Relaxed structures from a DFT study of gaseous Sb(NMe2); name: (dimethylamido)antimony

They can include metastable forms and fragments. An ion may have rearranged or come apart. Learned potentials proposed many of the starting structures.

The neutral form of Sb(NMe2) (2 C, 6 H, 1 N and 1 Sb atoms, triplet), relaxed in ωB97X-D3(BJ):
10
pbc="F F F"
Sb 2.213 0.918 -0.847
C -0.762 0.385 -0.892
N 0.499 0.061 -0.262
C 0.368 -0.561 1.036
H -0.596 0.827 -1.877
H -1.35 1.099 -0.294
H -1.37 -0.519 -1.026
H -0.205 -1.495 0.961
H 1.352 -0.805 1.444
H -0.147 0.092 1.757

The cation of Sb(NMe2) (2 C, 6 H, 1 N and 1 Sb atoms, charge +1, doublet), relaxed in ωB97X-D3(BJ):
10
pbc="F F F"
Sb 2.198 0.688 -0.949
C -0.772 0.417 -0.891
N 0.504 0.158 -0.218
C 0.373 -0.543 1.064
H -0.612 0.94 -1.835
H -1.404 1.029 -0.243
H -1.278 -0.532 -1.085
H -0.115 -1.507 0.901
H 1.351 -0.706 1.517
H -0.243 0.056 1.74

The anion of Sb(NMe2) (2 C, 6 H, 1 N and 1 Sb atoms, charge -1, doublet), relaxed in ωB97X-D3(BJ):
10
pbc="F F F"
Sb -1.61 1.965 0.495
C 0.987 0.599 -0.365
N -0.234 0.418 0.374
C -0.69 -0.946 0.313
H 1.786 -0.065 0.015
H 1.325 1.633 -0.276
H 0.875 0.375 -1.446
H -1.599 -1.061 0.904
H -0.918 -1.279 -0.721
H 0.076 -1.64 0.707
